Relaxed point defects in Li6SiBe5Sn4Cu4S20 (I-4)

Each is one defect in a periodic cell, named by the atoms that it adds and removes. Nearby atoms may have rearranged, and its site needn't be the most stable one. Unless it was free, the lattice is the bulk crystal's, which may come from another functional.

Ni in place of one Cu atom (Be10Cu7Li12NiS40Si2Sn8, charge +1, atomic moments summing to 1.8 μB), loosely relaxed in r2SCAN:
80
Lattice="0 0 10.324 12.0274 0 0 0 12.0274 0" pbc="T T T"
Li 2.464 4.791 0.01
Sn 1.176 8.45 0.007
Li 12.019 12.022 0.013
S 4.4 5.409 1.258
S 7.642 6.642 1.263
S 5.397 1.976 1.371
S 6.648 10.05 1.366
S 1.801 0.571 1.49
S 9.076 2.832 1.484
S 0.616 4.219 1.496
S 11.436 7.686 1.457
S 2.924 9.234 1.471
S 10.219 11.508 1.452
Be 4.906 3.707 2.451
Cu 8.403 4.812 2.502
Cu 3.636 7.259 2.491
Be 7.176 8.351 2.489
Be 9.632 1.132 2.628
Be 0.01 5.999 2.609
Cu 10.804 9.608 2.638
Li 6.012 12.014 2.576
Be 2.33 10.876 2.691
Ni 1.226 2.377 2.817
S 3.214 3.126 3.655
S 6.519 4.23 3.703
S 10.319 5.403 3.699
S 1.721 6.645 3.68
S 5.517 7.813 3.697
S 8.845 8.948 3.68
S 7.97 0.631 3.795
S 4.039 11.388 3.791
S 11.354 1.583 3.878
S 0.613 10.391 3.876
Li 3.581 1.225 5.159
Sn 7.195 2.443 5.181
Li 10.775 3.565 5.158
Sn 2.437 4.906 5.176
Li 6.033 6.027 5.165
Sn 9.59 7.2 5.15
Li 1.229 8.472 5.17
Sn 4.837 9.584 5.184
Li 8.457 10.791 5.166
Si 0.004 11.982 5.179
S 1.629 0.623 6.411
S 10.396 11.405 6.431
S 0.637 4.027 6.507
S 11.394 7.986 6.536
S 5.404 1.721 6.623
S 8.954 3.175 6.646
S 4.239 5.508 6.623
S 7.823 6.506 6.635
S 3.075 8.844 6.643
S 6.613 10.32 6.633
Be 6.006 0.007 7.743
Cu 9.64 1.211 7.666
Be 1.165 2.335 7.65
Li 0.009 6.007 7.733
Be 10.869 9.687 7.661
Cu 2.383 10.807 7.661
Cu 4.813 3.627 7.82
Be 8.366 4.847 7.835
Be 3.676 7.174 7.828
Cu 7.225 8.4 7.806
S 7.723 0.61 8.85
S 2.829 2.96 8.833
S 9.196 9.085 8.834
S 11.539 1.771 8.852
S 0.5 10.242 8.866
S 4.283 11.422 8.862
S 6.646 4.394 9.049
S 10.081 5.365 8.964
S 1.974 6.647 8.954
S 5.393 7.639 9.038
Sn 3.622 1.215 10.274
Li 7.25 2.455 10.3
Sn 10.816 3.535 10.319
Si 6.027 6.025 10.309
Li 9.577 7.241 10.321
Li 4.787 9.571 10.314
Sn 8.434 10.837 10.288

Ni in place of one Cu atom (Be10Cu7Li12NiS40Si2Sn8, charge +3, atomic moments summing to 3.5 μB), loosely relaxed in r2SCAN:
80
Lattice="0 0 10.324 12.0274 0 0 0 12.0274 0" pbc="T T T"
Sn 10.832 3.543 0.004
Li 2.466 4.783 0.01
Li 9.58 7.241 0.007
Sn 1.187 8.441 0.02
Li 12.01 12.014 0.003
S 4.403 5.409 1.267
S 7.642 6.648 1.273
S 5.386 1.976 1.358
S 6.636 10.057 1.358
S 1.788 0.581 1.483
S 9.082 2.816 1.495
S 0.627 4.208 1.493
S 11.436 7.691 1.466
S 2.931 9.244 1.481
S 10.208 11.502 1.454
Be 4.897 3.696 2.45
Cu 8.4 4.794 2.484
Cu 3.645 7.253 2.477
Be 7.169 8.369 2.479
Be 9.626 1.119 2.647
Be 0.016 5.992 2.604
Cu 10.821 9.619 2.65
Li 6.005 12.022 2.574
Be 2.335 10.891 2.694
Ni 1.229 2.377 2.82
S 3.215 3.122 3.659
S 6.527 4.221 3.697
S 10.314 5.396 3.68
S 1.726 6.639 3.679
S 5.511 7.823 3.689
S 8.839 8.95 3.668
S 7.965 0.619 3.805
S 4.036 11.406 3.8
S 11.361 1.58 3.875
S 0.627 10.395 3.881
Sn 9.601 7.201 5.138
Li 3.582 1.237 5.172
Sn 7.206 2.428 5.182
Li 10.776 3.562 5.15
Sn 2.432 4.888 5.171
Li 6.025 6.029 5.163
Li 1.234 8.468 5.167
Sn 4.826 9.605 5.179
Li 8.453 10.782 5.166
Si 0.003 11.988 5.177
S 1.625 0.63 6.418
S 10.397 11.398 6.433
S 0.626 4.04 6.496
S 11.401 7.973 6.519
S 5.411 1.728 6.633
S 4.227 5.526 6.632
S 7.831 6.504 6.639
S 6.615 10.315 6.639
S 8.959 3.183 6.656
S 3.075 8.845 6.663
Cu 9.649 1.202 7.648
Be 1.156 2.355 7.632
Be 10.867 9.665 7.64
Be 6.007 0.01 7.742
Li 0.009 6.008 7.741
Cu 2.377 10.812 7.661
Cu 4.816 3.643 7.817
Cu 7.235 8.393 7.804
Be 8.38 4.851 7.853
Be 3.667 7.177 7.854
S 7.732 0.608 8.843
S 11.536 1.781 8.839
S 2.82 2.961 8.815
S 9.201 9.077 8.823
S 0.495 10.219 8.854
S 4.282 11.429 8.854
S 6.65 4.397 9.049
S 10.085 5.371 8.981
S 1.973 6.64 8.969
S 5.397 7.642 9.043
Sn 3.6 1.219 10.281
Li 7.244 2.451 10.304
Si 6.03 6.024 10.315
Li 4.78 9.579 10.312
Sn 8.42 10.831 10.288

Ni in place of one Cu atom (Be10Cu7Li12NiS40Si2Sn8, charge -1, atomic moments summing to 1.6 μB), loosely relaxed in r2SCAN:
80
Lattice="0 0 10.324 12.0274 0 0 0 12.0274 0" pbc="T T T"
Li 0.005 0.005 0.036
Sn 3.566 1.193 0.006
Sn 10.945 3.595 0.015
Sn 1.168 8.428 0.002
Li 2.413 4.771 0.064
S 4.398 5.39 1.267
S 7.642 6.64 1.274
S 5.403 1.977 1.355
S 6.65 10.058 1.354
S 1.806 0.508 1.535
S 9.056 2.819 1.502
S 11.424 7.709 1.468
S 2.942 9.18 1.454
S 10.205 11.535 1.468
S 0.734 4.355 1.704
Be 4.885 3.68 2.481
Cu 8.433 4.795 2.512
Cu 3.624 7.223 2.508
Be 7.178 8.357 2.486
Li 6.022 0.001 2.571
Cu 10.81 9.63 2.624
Be 9.634 1.181 2.658
Ni 1.255 2.371 2.704
Be 0.056 6.051 2.655
Be 2.348 10.832 2.654
S 3.217 3.077 3.655
S 6.515 4.229 3.705
S 10.327 5.437 3.723
S 5.52 7.812 3.692
S 8.84 8.966 3.676
S 7.964 0.614 3.825
S 11.401 1.608 3.847
S 1.748 6.705 3.787
S 4.056 11.349 3.775
S 0.626 10.378 3.862
Li 3.584 1.213 5.113
Li 10.802 3.548 5.135
Sn 2.426 4.822 5.126
Li 5.977 6.009 5.138
Si 0.006 12.013 5.121
Sn 7.189 2.444 5.179
Sn 9.575 7.211 5.157
Li 1.227 8.517 5.224
Sn 4.843 9.573 5.192
Li 8.46 10.785 5.175
S 1.661 0.595 6.358
S 10.407 11.389 6.386
S 0.649 4.002 6.51
S 11.38 8 6.542
S 5.389 1.717 6.619
S 8.938 3.2 6.629
S 4.212 5.494 6.616
S 7.748 6.539 6.577
S 6.617 10.322 6.639
S 3.09 8.843 6.668
Cu 9.643 1.224 7.632
Be 1.144 2.265 7.633
Be 5.998 0.013 7.744
Li 12.001 5.985 7.721
Be 10.874 9.712 7.656
Cu 2.375 10.817 7.666
Cu 4.771 3.615 7.839
Be 8.344 4.91 7.804
Be 3.667 7.143 7.832
Cu 7.226 8.406 7.821
S 7.721 0.621 8.833
S 11.565 1.645 8.774
S 9.194 9.108 8.841
S 2.799 2.933 8.853
S 10 5.468 8.867
S 1.961 6.623 8.944
S 0.499 10.241 8.877
S 4.292 11.428 8.864
S 6.629 4.399 9.041
S 5.382 7.632 9.054
Li 7.281 2.473 10.31
Si 6.023 6.012 10.323
Li 9.577 7.239 10.308
Li 4.784 9.575 10.307
Sn 8.445 10.872 10.289

Ni in place of one Cu atom (Be10Cu7Li12NiS40Si2Sn8, atomic moments summing to 0.9 μB), relaxed in r2SCAN:
80
Lattice="0 0 10.324 12.0274 0 0 0 12.0274 0" pbc="T T T"
Li 0.016 0.01 0.033
Sn 3.58 1.177 0.001
Sn 10.854 3.576 0.034
Li 2.444 4.777 0.03
Sn 1.179 8.451 0.013
S 4.4 5.391 1.264
S 7.641 6.64 1.264
S 5.394 1.973 1.365
S 6.65 10.052 1.367
S 1.813 0.514 1.523
S 9.08 2.833 1.481
S 0.601 4.291 1.518
S 11.414 7.726 1.457
S 2.943 9.192 1.472
S 10.222 11.529 1.459
Be 4.873 3.681 2.477
Cu 8.401 4.805 2.51
Cu 3.628 7.226 2.504
Be 7.175 8.351 2.493
Be 12.024 6.027 2.589
Cu 10.81 9.639 2.647
Li 6.013 12.024 2.578
Be 9.674 1.158 2.659
Ni 1.218 2.38 2.664
Be 2.345 10.849 2.674
S 3.174 3.085 3.623
S 6.511 4.225 3.704
S 10.312 5.417 3.702
S 1.711 6.634 3.698
S 5.52 7.8 3.7
S 8.844 8.958 3.681
S 7.979 0.638 3.792
S 4.047 11.371 3.791
S 11.407 1.617 3.851
S 0.625 10.394 3.887
Li 3.553 1.234 5.13
Li 10.804 3.552 5.138
Sn 2.438 4.829 5.125
Si 0.005 12.025 5.147
Sn 7.193 2.439 5.177
Li 6.018 6.013 5.17
Sn 9.589 7.202 5.15
Li 1.231 8.469 5.171
Sn 4.841 9.582 5.183
Li 8.469 10.803 5.167
S 1.628 0.627 6.418
S 10.408 11.417 6.424
S 0.643 4.03 6.515
S 11.39 7.992 6.541
S 5.396 1.714 6.616
S 8.957 3.18 6.638
S 4.215 5.5 6.615
S 7.813 6.509 6.63
S 3.078 8.841 6.648
S 6.623 10.319 6.631
Be 6.007 0.006 7.741
Cu 9.651 1.221 7.674
Be 1.163 2.336 7.658
Li 0.008 6.003 7.729
Be 10.873 9.703 7.657
Cu 2.385 10.817 7.665
Cu 4.795 3.621 7.82
Be 8.364 4.85 7.83
Be 3.671 7.16 7.824
Cu 7.227 8.402 7.813
S 7.726 0.612 8.849
S 9.198 9.096 8.837
S 11.538 1.793 8.875
S 2.829 2.935 8.856
S 0.501 10.247 8.87
S 4.295 11.424 8.86
S 6.641 4.393 9.044
S 10.072 5.367 8.954
S 1.969 6.642 8.957
S 5.388 7.632 9.043
Li 7.25 2.457 10.305
Si 6.019 6.015 10.316
Li 9.575 7.241 10.312
Li 4.788 9.572 10.31
Sn 8.444 10.849 10.301
